Relaxed point defects in Sr3Sc2Cu2Te2O5 (I4/mmm)

Each is one defect in a periodic cell, named by the atoms that it adds and removes. Nearby atoms may have rearranged, and its site needn't be the most stable one. Unless it was free, the lattice is the bulk crystal's, which may come from another functional.

Sr in place of one Te atom (Cu18O45Sc18Sr28Te17, charge -4, atomic moments summing to 1 μB), loosely relaxed in r2SCAN:
126
Lattice="12.4669 0 0 0 12.4669 0 6.2334 6.2334 14.0274" pbc="T T T"
Sr 2.178 2.112 0.033
Sr 6.247 2.155 0.027
O 8.289 3.964 0.022
O 4.154 4.225 0.024
O 4.095 8.095 0.044
O 8.366 8.121 0.049
O 12.38 8.208 0.032
Sr 2.162 10.593 0.013
Sr 10.561 10.408 0.054
O 12.484 2.124 1.882
Sc 12.471 4.222 1.918
Sc 4.192 12.492 1.947
Sc 8.28 12.529 1.918
Sc 4.18 4.191 1.986
Sc 8.307 4.157 1.98
Sc 4.123 8.284 1.982
Sc 8.341 8.287 1.985
Sc 12.482 8.282 2
O 8.297 10.409 2.035
O 2.109 12.46 2.049
O 10.369 12.484 2.009
Sc 12.49 12.495 2.004
O 2.086 4.178 2.138
O 10.39 4.171 2.148
O 6.232 8.287 2.141
O 4.143 10.381 2.055
O 12.453 10.37 2.145
O 6.234 12.459 2.1
O 4.185 2.104 2.174
O 6.241 4.161 2.222
O 8.278 2.1 2.335
O 4.168 6.23 2.319
O 8.307 6.214 2.277
O 12.455 6.244 2.32
O 2.072 8.295 2.265
O 10.392 8.309 2.261
Sr 10.434 2.066 3.549
Sr 2.091 2.07 3.594
Sr 2.04 10.448 3.624
Sr 6.214 10.361 3.593
Sr 10.394 10.484 3.612
Sr 2.082 6.184 3.727
Sr 6.241 6.201 3.747
Sr 10.377 6.202 3.732
Sr 6.208 2.125 3.751
Cu 12.578 13.014 5.148
Te 4.117 12.371 5.211
Te 12.504 8.191 5.282
Te 4.102 4.128 5.447
Te 4.133 8.313 5.358
Te 8.253 8.337 5.397
Te 7.945 12.381 5.364
Te 8.394 4.14 5.479
Te 12.479 4.212 5.45
Cu 10.296 12.802 6.048
Cu 13.94 14.887 6.446
Cu 10.582 15.228 6.408
Cu 9.337 10.483 6.504
Sr 12.355 10.805 6.74
Cu 6.232 4.323 6.947
Cu 3.935 14.385 6.901
Cu 4.177 6.25 7.011
Cu 8.298 6.257 7.04
Cu 10.391 8.199 6.959
Cu 14.543 8.213 7.05
Cu 6.16 8.357 7.024
Cu 4.332 10.4 6.951
Cu 8.338 14.426 7.038
Cu 12.474 6.297 7.112
Cu 5.897 12.51 7.129
Cu 14.421 12.746 7.247
Cu 12.105 13.622 7.404
Te 14.716 10.414 8.645
Te 6.179 14.642 8.573
Te 10.373 6.217 8.675
Te 14.579 6.192 8.671
Te 6.229 6.299 8.695
Te 6.298 10.411 8.672
Te 10.297 10.36 8.924
Te 10.346 14.651 8.988
Te 14.619 14.738 9.029
Sr 12.485 8.339 10.304
Sr 16.646 8.36 10.342
Sr 8.304 12.514 10.317
Sr 16.632 12.509 10.328
Sr 8.311 8.337 10.398
Sr 12.493 12.514 10.37
Sr 8.29 16.66 10.369
Sr 12.459 16.662 10.394
Sr 16.65 16.693 10.417
O 14.568 8.363 11.696
O 6.228 12.521 11.714
O 8.319 6.25 11.834
O 12.472 6.28 11.811
O 6.232 16.638 11.824
O 16.634 6.296 11.909
O 10.376 8.351 11.908
O 8.308 10.444 11.921
O 12.485 10.395 11.853
O 16.633 10.416 11.9
O 10.394 12.493 11.885
O 14.564 12.47 11.9
O 8.297 14.576 11.893
O 16.649 14.588 11.938
O 6.25 8.354 11.998
Sc 6.251 6.264 12.11
Sc 10.412 6.294 12.068
Sc 14.545 6.32 12.085
Sc 10.412 10.43 12.063
Sc 14.552 10.405 12.089
Sc 6.238 10.461 12.083
Sc 6.249 14.559 12.095
Sc 10.366 14.567 12.102
O 12.472 14.595 12.081
Sc 14.584 14.572 12.107
O 10.392 16.667 12.058
O 14.536 16.691 12.111
O 10.335 6.375 14.019
O 14.466 6.644 14.014
Sr 16.595 8.328 14.011
O 6.236 10.764 14.015
Sr 8.394 12.429 13.975
Sr 12.45 12.649 14
Sr 16.675 12.553 13.994
Sr 12.52 16.591 13.99
O 6.298 18.484 14.025

Sr in place of one Te atom (Cu18O45Sc18Sr28Te17, charge +1, atomic moments summing to 0.3 μB), relaxed in r2SCAN:
126
Lattice="12.4669 0 0 0 12.4669 0 6.2334 6.2334 14.0274" pbc="T T T"
O 4.121 0.157 0.015
O 4.103 4.011 0.034
O 12.443 4.25 0.005
Sr 6.289 6.085 0.032
Sr 6.131 1.999 0.092
Sr 2.056 6.086 0.091
Sr 2.137 2.036 0.158
Sc 8.275 8.25 1.88
Sc 12.517 8.27 1.88
O 8.282 10.386 1.942
O 12.467 10.372 1.886
Sc 8.297 12.522 1.889
Sc 12.485 12.481 1.932
Sc 4.148 4.133 2.002
Sc 8.34 4.154 1.969
Sc 12.469 4.164 1.983
Sc 4.155 8.329 1.958
O 10.389 8.258 1.952
Sc 4.162 12.474 1.985
O 10.381 12.485 2.003
O 6.241 4.156 2.14
O 4.144 6.24 2.117
O 2.075 4.166 2.195
O 6.22 8.322 2.249
O 4.174 10.42 2.25
O 2.082 12.496 2.243
O 6.241 12.522 2.196
O 4.153 2.078 2.28
O 8.336 2.108 2.265
O 12.487 2.097 2.259
O 10.406 4.185 2.253
O 8.293 6.225 2.286
O 12.506 6.236 2.266
O 2.097 8.353 2.267
Sr 10.36 10.348 3.33
Sr 6.256 10.405 3.63
Sr 6.253 2.086 3.712
Sr 10.447 2.119 3.666
Sr 6.217 6.228 3.673
Sr 2.082 6.253 3.704
Sr 10.399 6.254 3.658
Sr 2.122 10.452 3.664
Sr 2.043 2.048 3.808
Te 12.414 8.527 5.178
Te 8.525 12.418 5.18
Te 4.156 4.174 5.347
Te 8.28 4.179 5.34
Te 4.171 8.284 5.33
Te 8.299 8.309 5.312
Te 12.449 4.344 5.503
Te 4.353 12.451 5.509
Sr 11.878 11.877 6.286
Cu 14.61 12.925 6.714
Cu 12.924 14.602 6.719
Cu 10.3 8.229 6.939
Cu 8.227 10.305 6.939
Cu 14.629 4.13 7.048
Cu 6.208 4.167 6.984
Cu 10.258 4.158 7.008
Cu 4.164 6.233 7.001
Cu 8.347 6.243 6.991
Cu 12.473 6.631 7.029
Cu 6.228 8.35 6.983
Cu 4.151 10.261 7.005
Cu 6.635 12.483 7.047
Cu 4.121 14.636 7.045
Cu 14.713 8.293 7.056
Cu 8.293 14.715 7.057
Cu 12.465 9.216 7.605
Cu 9.218 12.473 7.604
Te 14.457 10.555 8.464
Te 10.551 14.462 8.467
Te 6.249 6.246 8.606
Te 10.407 6.229 8.616
Te 14.545 6.246 8.627
Te 6.227 10.403 8.613
Te 6.241 14.561 8.622
Te 10.314 10.32 8.676
Te 14.618 14.627 8.811
Sr 8.301 8.308 10.349
Sr 16.614 8.34 10.288
Sr 16.632 12.468 10.302
Sr 8.342 16.624 10.3
Sr 12.467 16.643 10.337
Sr 12.458 12.473 10.409
Sr 16.653 16.649 10.376
Sr 12.477 8.304 10.458
Sr 8.311 12.472 10.456
O 6.205 8.334 11.729
O 14.58 8.347 11.726
O 6.219 12.459 11.739
O 14.56 12.459 11.718
O 8.341 14.587 11.715
O 8.32 6.228 11.75
O 12.463 6.238 11.824
O 10.389 8.31 11.778
O 8.306 10.4 11.848
O 16.629 10.414 11.752
O 12.454 14.587 11.755
O 10.397 16.645 11.76
O 16.63 6.226 11.877
O 12.469 10.403 11.895
O 10.39 12.466 11.92
Sc 6.278 6.28 12.047
O 16.643 14.555 12.007
O 6.225 16.624 11.96
O 14.562 16.638 12.02
Sc 10.373 6.237 12.078
Sc 14.53 6.276 12.064
Sc 6.227 10.38 12.061
Sc 10.373 10.358 12.109
Sc 14.57 10.395 12.059
Sc 6.274 14.508 12.061
Sc 14.538 14.516 12.051
Sc 10.395 14.561 12.067
Sr 16.687 16.702 13.855
O 6.291 6.472 13.99
O 14.497 6.554 13.991
Sr 16.647 8.179 13.995
O 14.634 10.532 14.024
Sr 16.62 12.425 13.984
O 6.561 14.323 13.986
O 14.265 14.293 13.987
O 10.377 14.752 14.022
Sr 12.527 16.446 13.992
Sr 8.266 16.479 14.001

Sr in place of one Te atom (Cu18O45Sc18Sr28Te17, charge +3, atomic moments summing to 0.3 μB), relaxed in r2SCAN:
126
Lattice="12.4669 0 0 0 12.4669 0 6.2334 6.2334 14.0274" pbc="T T T"
O 4.199 4.185 0.003
Sr 6.224 2.117 0.09
Sr 2.116 6.224 0.088
Sr 6.247 6.227 0.135
Sr 10.358 6.215 0.073
Sr 6.233 10.347 0.07
Sc 12.472 4.117 1.914
Sc 8.311 8.309 1.939
Sc 12.473 8.353 1.903
Sc 4.119 12.471 1.913
Sc 8.354 12.471 1.903
Sc 12.47 12.469 1.949
Sc 4.156 4.154 1.965
Sc 8.317 4.162 1.952
O 12.477 6.237 1.993
Sc 4.162 8.317 1.951
O 6.238 12.474 1.992
O 8.29 2.085 2.147
O 10.39 8.285 2.144
O 8.287 10.388 2.148
O 4.185 2.079 2.179
O 2.08 4.182 2.177
O 6.236 4.164 2.201
O 10.393 4.193 2.167
O 4.162 6.237 2.191
O 8.303 6.238 2.22
O 2.085 8.293 2.155
O 6.236 8.305 2.212
O 4.187 10.395 2.171
O 12.471 2.066 2.303
O 12.472 10.408 2.295
O 2.065 12.473 2.301
O 10.408 12.474 2.299
Sr 2.092 2.091 3.644
Sr 6.243 2.09 3.647
Sr 10.38 2.107 3.618
Sr 2.09 6.242 3.645
Sr 10.38 6.245 3.642
Sr 2.105 10.384 3.621
Sr 6.244 10.381 3.64
Sr 10.369 10.369 3.599
Sr 6.233 6.235 3.718
Te 12.467 8.34 5.232
Te 8.34 12.47 5.232
Te 12.456 4.214 5.266
Te 4.215 12.459 5.267
Te 4.162 4.165 5.356
Te 8.303 4.161 5.359
Te 4.159 8.305 5.357
Te 8.306 8.307 5.352
Sr 12.407 12.411 6.708
Cu 10.338 4.315 6.936
Cu 14.567 4.317 6.915
Cu 10.358 8.135 6.908
Cu 14.577 8.148 6.934
Cu 4.316 10.345 6.93
Cu 8.134 10.358 6.907
Cu 4.316 14.571 6.918
Cu 8.149 14.579 6.935
Cu 6.232 4.074 7.001
Cu 4.074 6.234 7.002
Cu 8.356 6.239 7.002
Cu 12.455 6.336 6.99
Cu 6.237 8.356 6.999
Cu 6.337 12.455 6.99
Cu 15.44 12.462 7.41
Cu 12.461 15.444 7.411
Cu 12.46 9.399 7.483
Cu 9.395 12.46 7.485
Te 6.224 6.225 8.539
Te 14.549 14.55 8.542
Te 10.362 10.363 8.568
Te 14.551 10.369 8.554
Te 10.369 14.55 8.557
Te 10.416 6.233 8.661
Te 14.499 6.227 8.663
Te 6.231 10.414 8.66
Te 6.227 14.499 8.663
Sr 8.298 8.298 10.283
Sr 16.63 8.3 10.279
Sr 8.299 16.631 10.276
Sr 16.63 16.63 10.274
Sr 12.461 12.459 10.434
Sr 16.658 12.465 10.439
Sr 12.466 16.658 10.438
Sr 12.467 8.273 10.464
Sr 8.274 12.463 10.464
O 8.296 6.231 11.718
O 16.635 6.232 11.712
O 6.228 8.295 11.719
O 14.559 12.465 11.735
O 12.465 14.559 11.739
O 6.229 16.634 11.715
O 10.364 8.31 11.82
O 14.57 8.315 11.83
O 8.312 10.363 11.824
O 12.465 10.371 11.771
O 16.622 10.371 11.819
O 10.372 12.464 11.778
O 8.316 14.57 11.819
O 16.62 14.566 11.818
O 10.367 16.622 11.812
O 14.566 16.618 11.815
Sc 6.234 6.23 11.994
O 12.467 6.232 11.977
O 6.234 12.465 11.976
Sc 10.353 6.232 12.073
Sc 14.578 6.232 12.072
Sc 6.234 10.352 12.074
Sc 10.391 10.388 12.076
Sc 14.543 10.396 12.068
Sc 10.397 14.542 12.061
Sc 14.538 14.536 12.054
Sc 6.235 14.577 12.069
Sr 8.301 8.296 13.918
Sr 16.658 8.269 13.903
Sr 8.313 16.617 13.908
Sr 16.653 16.644 13.894
O 10.104 6.237 14.006
O 14.85 6.227 14
O 18.681 6.245 13.987
O 6.237 10.106 14.007
O 14.492 10.495 14.02
O 10.456 14.526 14.016
O 14.459 14.465 14.008
O 6.246 14.84 14

Sr in place of one Te atom (Cu18O45Sc18Sr28Te17, charge -1, atomic moments summing to 0.3 μB), loosely relaxed in r2SCAN:
126
Lattice="12.4669 0 0 0 12.4669 0 6.2334 6.2334 14.0274" pbc="T T T"
O 8.428 0.227 0.014
O 8.342 4.061 0.035
O 0.028 4.287 0.027
O 8.022 8.184 0.01
Sr 10.444 6.132 0.074
Sr 10.348 2.082 0.177
O 12.478 10.292 1.822
Sc 4.22 8.22 1.903
Sc 8.292 8.244 1.949
Sc 12.477 8.181 1.868
O 2.097 12.409 1.893
Sc 12.473 12.447 1.928
Sc 4.203 12.493 1.875
Sc 4.157 4.095 1.961
Sc 8.32 4.102 2.014
Sc 12.477 4.107 2.004
O 2.119 8.193 2.049
O 4.205 10.363 1.998
Sc 8.284 12.474 1.967
O 10.389 8.185 2.112
O 8.283 10.361 2.096
O 2.082 4.095 2.22
O 6.231 4.07 2.198
O 10.402 4.114 2.189
O 4.18 6.163 2.203
O 10.378 12.417 2.218
O 4.104 2.041 2.341
O 8.351 2.045 2.336
O 12.441 2.029 2.277
O 8.304 6.178 2.25
O 12.476 6.153 2.343
O 6.244 8.27 2.348
O 6.233 12.463 2.256
Sr 2.116 10.291 3.341
Sr 10.418 10.311 3.476
Sr 2.008 1.993 3.743
Sr 6.175 2.053 3.726
Sr 2.1 6.147 3.702
Sr 6.23 6.167 3.709
Sr 10.404 6.183 3.734
Sr 6.212 10.373 3.671
Sr 10.424 1.902 3.845
Te 4.147 8.249 5.348
Te 12.547 8.224 5.346
Te 4.143 4.078 5.434
Te 8.308 4.138 5.37
Te 12.462 4.063 5.435
Te 8.303 8.278 5.395
Te 3.844 12.31 5.366
Te 7.944 12.561 5.521
Cu 9.937 11.157 6.24
Sr 12.823 11.166 6.239
Cu 10.809 13.254 6.737
Cu 12.974 14.238 6.68
Cu 10.421 8.706 6.808
Cu 7.733 10.333 6.812
Cu 6.253 4.189 7.04
Cu 14.517 4.185 7.024
Cu 10.349 4.267 7.03
Cu 4.206 6.179 7.012
Cu 8.344 6.153 7.016
Cu 6.152 8.329 7.027
Cu 4.165 10.256 7.012
Cu 12.502 6.072 7.064
Cu 14.648 8.39 7.061
Cu 5.806 12.398 7.077
Cu 4.211 14.478 7.068
Cu 8.5 14.634 7.07
Cu 14.815 12.816 7.415
Te 14.597 6.29 8.633
Te 10.405 6.356 8.613
Te 6.277 6.257 8.661
Te 6.158 10.392 8.729
Te 10.438 10.471 8.72
Te 14.631 10.452 8.707
Te 6.293 14.578 8.656
Te 10.441 14.718 8.772
Te 14.662 14.789 8.869
Sr 16.638 8.346 10.347
Sr 8.349 8.373 10.303
Sr 12.5 8.381 10.264
Sr 8.368 12.5 10.29
Sr 12.519 12.542 10.253
Sr 12.496 16.712 10.349
Sr 16.639 12.521 10.367
Sr 8.348 16.671 10.383
Sr 16.718 16.667 10.403
O 10.411 8.35 11.699
O 6.287 12.464 11.651
O 12.502 14.618 11.721
O 12.51 6.31 11.757
O 16.638 6.256 11.766
O 6.273 8.362 11.752
O 14.564 8.356 11.751
O 10.444 12.48 11.825
O 14.544 12.486 11.841
O 8.334 10.432 11.862
O 12.5 10.409 11.92
O 16.653 10.442 11.884
O 8.353 14.594 11.939
O 16.654 14.578 11.936
O 8.338 6.262 11.967
Sc 10.414 10.405 12.027
O 6.28 16.637 12.033
O 10.416 16.676 12.003
O 14.583 16.675 12.026
Sc 6.24 6.333 12.076
Sc 10.459 6.311 12.059
Sc 14.558 6.301 12.081
Sc 6.259 10.415 12.077
Sc 14.585 10.406 12.085
Sc 6.26 14.487 12.1
Sc 10.444 14.545 12.056
Sc 14.568 14.568 12.09
Sr 12.496 8.421 13.934
Sr 12.519 12.445 13.901
Sr 8.288 16.706 13.878
O 18.454 6.41 14.003
O 10.555 6.604 13.991
Sr 8.457 8.3 14.025
O 10.373 10.21 14.019
Sr 8.281 12.39 14
O 6.26 14.026 13.997
O 10.736 14.407 14.003
Sr 12.492 16.427 14.009
Sr 16.658 16.842 13.952

Sr in place of one Te atom (Cu18O45Sc18Sr28Te17, charge -3, atomic moments summing to 0.4 μB), loosely relaxed in r2SCAN:
126
Lattice="12.4669 0 0 0 12.4669 0 6.2334 6.2334 14.0274" pbc="T T T"
Sr 10.239 1.993 0.009
Sr 6.112 2.096 0.038
O 8.416 4.341 0.028
O 4.209 4.521 0.017
O 8.222 8.243 0.013
Sr 6.121 10.307 0.056
O 2.003 12.432 1.531
Sc 12.387 12.484 1.839
O 4.058 2.149 1.883
Sc 4.115 4.266 1.939
Sc 12.385 4.266 1.933
Sc 4.168 8.245 1.92
Sc 12.38 8.243 1.886
O 4.117 10.353 1.939
O 12.385 10.358 1.925
Sc 4.102 12.49 1.852
O 12.425 2.133 2.021
Sc 8.293 4.214 1.984
O 2.045 8.248 2.026
Sc 8.263 8.305 1.985
Sc 8.24 12.468 1.951
O 8.259 2.108 2.068
O 2.023 4.265 2.15
O 6.199 4.193 2.173
O 10.33 8.321 2.224
O 8.225 10.397 2.198
O 6.189 12.516 2.193
O 10.35 4.209 2.29
O 8.246 6.264 2.333
O 6.203 8.341 2.33
O 10.315 12.506 2.278
O 4.14 6.264 2.449
O 12.402 6.266 2.434
Sr 2.002 10.347 3.312
Sr 6.099 2.125 3.602
Sr 10.358 2.083 3.629
Sr 1.9 2.23 3.561
Sr 10.334 10.455 3.607
Sr 2.031 6.297 3.742
Sr 6.133 10.442 3.695
Sr 6.208 6.287 3.79
Sr 10.342 6.286 3.78
Te 3.725 12.498 4.78
Te 4.135 4.166 5.386
Te 8.246 4.194 5.419
Te 4.101 8.48 5.45
Te 7.79 12.625 5.412
Te 12.476 4.293 5.501
Te 8.295 8.386 5.497
Te 12.509 8.557 5.46
Cu 10.353 12.51 6.061
Sr 13.253 11.982 6.377
Cu 11.565 14.527 6.376
Cu 10.882 10.308 6.455
Cu 9.081 14.517 6.589
Cu 8.506 10.647 6.844
Cu 4.266 6.319 6.983
Cu 12.571 6.465 7.049
Cu 14.605 4.106 7.062
Cu 6.194 4.194 7.087
Cu 10.296 4.176 7.114
Cu 8.399 6.253 7.056
Cu 10.362 8.062 7.114
Cu 6.151 8.284 7.059
Cu 14.554 8.282 7.095
Cu 3.657 12.593 7.345
Cu 4.337 14.91 7.319
Cu 4.429 10.339 7.398
Cu 6.012 12.353 7.453
Te 14.501 14.405 8.491
Te 14.631 6.191 8.648
Te 6.31 6.219 8.709
Te 10.455 6.165 8.766
Te 6.541 10.193 8.835
Te 14.597 10.294 8.778
Te 6.419 14.606 8.763
Te 10.407 14.541 8.852
Te 10.465 10.248 8.963
Sr 16.704 12.426 10.245
Sr 16.674 8.316 10.347
Sr 8.379 12.433 10.283
Sr 12.511 12.417 10.349
Sr 16.647 16.533 10.302
Sr 12.535 16.551 10.3
Sr 12.549 8.294 10.403
Sr 8.361 16.602 10.436
Sr 8.398 8.229 10.511
O 16.617 6.182 11.609
O 12.538 6.184 11.677
O 6.318 12.44 11.682
O 10.421 12.448 11.727
O 14.58 12.446 11.813
O 12.514 14.51 11.753
O 16.629 14.495 11.842
O 14.599 16.569 11.776
O 16.658 10.385 11.85
Sc 14.578 6.174 12.036
O 6.267 8.291 11.965
O 14.611 8.28 11.968
O 8.343 10.339 12.038
O 12.517 10.366 11.987
Sc 6.234 14.481 12.049
O 8.344 14.534 12.048
O 6.26 16.588 11.982
O 10.424 16.585 11.995
Sc 6.157 6.215 12.092
O 8.333 6.187 12.086
Sc 10.499 6.195 12.098
O 10.45 8.292 12.094
Sc 6.249 10.394 12.068
Sc 10.421 10.41 12.094
Sc 14.594 10.38 12.088
Sc 10.445 14.483 12.059
Sc 14.558 14.506 12.066
Sr 16.585 12.443 13.874
Sr 8.241 12.451 13.916
Sr 8.335 16.641 13.886
O 18.129 6.248 13.968
Sr 8.325 8.309 14.005
O 18.612 10.74 14.025
Sr 12.509 12.4 13.985
O 18.554 14.176 13.996
O 10.672 14.302 14.021
Sr 16.59 16.644 14.021
O 10.839 18.644 13.983
O 14.687 18.591 14.007

Sr in place of one Cu atom (Cu17O45Sc18Sr28Te18, charge +1), loosely relaxed in r2SCAN:
126
Lattice="12.4669 0 0 0 12.4669 0 6.2334 6.2334 14.0274" pbc="T T T"
O 4.438 0.126 0.007
Sr 2.022 2.08 0.01
O 4.338 3.897 0.024
Sr 6.253 6.261 0.009
O 4.499 8.347 0.031
Sr 2.152 10.369 0.035
Sr 6.256 10.401 0.014
Sr 10.468 10.442 0.026
Sr 2.147 6.31 0.068
Sc 12.508 4.127 1.93
Sc 8.337 4.168 1.936
Sc 12.445 8.306 1.901
Sc 8.34 12.444 1.932
Sc 12.51 12.48 1.935
Sc 4.238 4.103 1.969
O 12.542 6.221 2.048
O 2.129 8.304 1.954
Sc 4.281 8.309 1.959
Sc 8.342 8.303 1.97
O 12.527 10.384 2.005
O 2.151 12.455 1.996
Sc 4.255 12.491 1.959
O 8.365 2.074 2.101
O 2.14 4.139 2.114
O 4.226 6.213 2.102
O 10.425 4.16 2.191
O 8.354 6.229 2.247
O 4.244 10.393 2.154
O 8.349 10.373 2.211
O 10.419 12.436 2.195
O 4.237 2.058 2.344
O 12.554 2.069 2.308
O 6.296 4.145 2.302
O 6.303 8.293 2.345
O 10.405 8.315 2.303
O 6.308 12.46 2.313
Sr 10.43 2.072 3.534
Sr 10.443 6.243 3.614
Sr 2.178 6.254 3.579
Sr 2.188 10.349 3.563
Sr 2.17 2.052 3.687
Sr 6.313 2.07 3.726
Sr 6.308 6.214 3.737
Sr 6.31 10.383 3.736
Sr 10.432 10.373 3.676
Te 12.687 12.236 5.144
Te 12.678 4.372 5.258
Te 12.563 8.321 5.279
Te 8.478 12.512 5.317
Te 8.465 4.09 5.423
Te 4.278 4.154 5.41
Te 4.201 8.296 5.37
Te 8.39 8.309 5.416
Te 4.312 12.431 5.428
Cu 10.53 4.959 6.553
Sr 11.897 14.45 6.867
Cu 14.716 4.149 7.024
Cu 6.432 4.171 7.043
Cu 4.076 6.246 7
Cu 8.261 6.246 7.015
Cu 6.307 8.339 7.006
Cu 10.513 8.275 6.971
Cu 14.588 8.299 6.988
Cu 4.058 10.342 7.01
Cu 12.445 10.322 6.979
Cu 8.179 10.385 6.98
Cu 14.687 12.415 6.953
Cu 3.991 14.518 6.968
Cu 12.466 6.47 7.076
Cu 6.528 12.477 7.062
Cu 8.168 14.576 7.086
Cu 9.426 12.497 7.64
Te 6.199 6.237 8.621
Te 14.507 6.217 8.632
Te 6.181 10.403 8.641
Te 10.371 10.387 8.592
Te 14.483 10.377 8.624
Te 14.438 14.512 8.61
Te 10.347 6.239 8.703
Te 6.108 14.548 8.653
Te 9.978 14.557 9.104
Sr 8.282 8.317 10.322
Sr 12.456 8.307 10.308
Sr 16.563 8.307 10.274
Sr 16.568 12.445 10.306
Sr 16.571 16.619 10.322
Sr 12.394 12.441 10.381
Sr 12.418 16.618 10.363
Sr 8.192 16.701 10.495
Sr 8.207 12.401 10.571
O 12.456 6.224 11.721
O 6.169 8.304 11.664
O 10.379 8.295 11.703
O 12.441 14.531 11.742
O 16.564 14.524 11.693
O 16.579 6.242 11.774
O 12.443 10.375 11.756
O 16.58 10.366 11.815
O 14.505 12.461 11.767
O 14.5 16.604 11.774
O 14.513 8.305 11.879
O 8.288 10.327 11.925
O 6.149 12.433 11.934
O 6.158 16.638 11.925
O 10.331 16.637 11.931
Sc 14.515 6.213 12.037
O 8.289 6.27 11.968
Sc 14.507 10.394 12.044
O 10.34 12.429 12.024
Sc 14.516 14.536 12.041
Sc 6.176 6.28 12.069
Sc 10.411 6.265 12.095
Sc 6.181 10.331 12.077
Sc 10.396 10.327 12.114
Sc 6.139 14.541 12.117
Sc 10.389 14.543 12.132
O 8.251 14.528 12.221
Sr 16.605 8.315 13.918
O 18.533 6.466 14.013
Sr 12.52 8.306 14.022
O 18.617 10.099 14.017
O 14.486 10.488 14.008
Sr 16.614 12.47 13.96
O 14.503 14.479 14.021
O 18.276 14.525 14.025
O 14.485 18.607 14.003

Sr in place of one Sc atom (Cu18O45Sc17Sr28Te18, charge -1), relaxed in r2SCAN:
126
Lattice="12.4669 0 0 0 12.4669 0 6.2334 6.2334 14.0274" pbc="T T T"
Sr 6.135 2.126 0.001
Sr 2.121 6.191 0.038
Sr 10.168 6.247 0.035
Sr 6.141 10.493 0.002
Sr 6.198 6.195 0.114
Sc 8.272 4.145 1.936
Sc 12.449 4.15 1.934
Sc 12.476 8.207 1.941
Sc 4.171 4.141 1.952
O 2.105 4.178 2.047
Sc 4.158 8.244 1.978
O 10.364 8.203 2.022
Sc 8.254 8.251 1.974
O 4.214 10.327 2.037
Sc 4.207 12.464 1.951
Sc 8.237 12.456 1.951
Sr 12.461 12.467 1.978
O 8.213 2.08 2.086
O 10.341 4.178 2.097
O 4.246 2.091 2.18
O 6.211 8.212 2.24
O 8.271 10.306 2.161
O 6.232 4.176 2.273
O 4.175 6.192 2.271
O 8.284 6.207 2.282
O 12.475 6.176 2.325
O 2.114 8.236 2.272
O 12.468 10.154 2.303
O 2.287 12.433 2.385
O 6.229 12.405 2.4
O 10.164 12.415 2.384
O 12.458 2.281 2.552
Sr 2.104 2.058 3.708
Sr 6.227 2.058 3.728
Sr 10.342 2.058 3.699
Sr 2.079 6.178 3.729
Sr 10.377 6.176 3.698
Sr 2.08 10.337 3.699
Sr 6.222 10.331 3.711
Sr 10.373 10.33 3.68
Sr 6.219 6.176 3.774
Te 4.128 4.082 5.413
Te 8.299 4.081 5.408
Te 12.446 8.231 5.425
Te 4.148 8.265 5.408
Te 8.311 8.251 5.38
Te 4.159 12.42 5.435
Te 8.284 12.422 5.427
Te 12.456 4.103 5.451
Te 12.45 12.399 5.466
Cu 6.199 4.209 7.012
Cu 14.534 4.218 7.05
Cu 10.352 4.258 7.021
Cu 4.161 6.143 7.011
Cu 8.353 6.144 7.009
Cu 6.237 8.423 7.017
Cu 10.349 8.362 7.01
Cu 14.538 8.359 7.013
Cu 4.177 10.326 7.015
Cu 8.356 10.314 6.985
Cu 12.501 10.278 7.03
Cu 10.35 12.562 7.027
Cu 14.539 12.566 7.022
Cu 12.492 6.141 7.053
Cu 6.222 12.594 7.053
Cu 4.201 14.458 7.069
Cu 8.292 14.457 7.056
Cu 12.491 14.471 7.058
Te 6.254 6.283 8.606
Te 10.4 10.431 8.625
Te 14.574 10.422 8.635
Te 6.262 10.473 8.62
Te 10.385 14.625 8.644
Te 10.394 6.279 8.662
Te 14.575 6.277 8.662
Te 6.241 14.642 8.701
Te 14.581 14.605 8.675
Sr 12.474 12.497 10.239
Sr 12.48 8.338 10.289
Sr 8.34 8.362 10.26
Sr 16.616 8.355 10.254
Sr 8.323 12.508 10.285
Sr 16.637 12.505 10.304
Sr 12.475 16.648 10.304
Sr 8.319 16.688 10.377
Sr 16.656 16.67 10.4
O 6.237 8.404 11.532
O 12.478 6.238 11.68
O 12.479 10.427 11.677
O 6.25 12.485 11.718
O 10.394 12.479 11.698
O 14.57 12.496 11.694
O 8.336 14.595 11.749
O 8.345 6.332 11.81
O 16.606 6.301 11.793
O 10.434 8.354 11.834
O 12.455 14.566 11.754
O 14.575 16.613 11.832
O 14.534 8.343 11.93
O 8.338 10.404 11.905
O 16.603 10.404 11.857
Sc 6.241 6.335 12.041
Sc 6.229 10.428 11.992
Sc 10.432 10.432 12.023
Sc 14.507 10.437 12.027
Sc 10.406 14.513 12.029
Sc 14.498 14.527 12.026
O 16.634 14.57 11.973
O 10.388 16.632 11.966
O 6.275 16.67 11.962
Sc 10.411 6.275 12.069
Sc 14.523 6.259 12.051
Sc 6.254 14.541 12.091
Sr 16.692 8.448 13.84
O 6.217 6.928 13.853
Sr 8.212 8.451 13.856
O 10.7 6.32 14.011
O 6.225 10.231 13.966
O 10.599 10.487 14
O 14.418 10.642 13.996
O 6.573 14.375 14.018
O 10.283 14.361 14.012
O 14.479 14.433 14.009
Sr 8.402 16.271 13.993
Sr 16.245 16.496 14.021
O 14.402 18.487 14.004
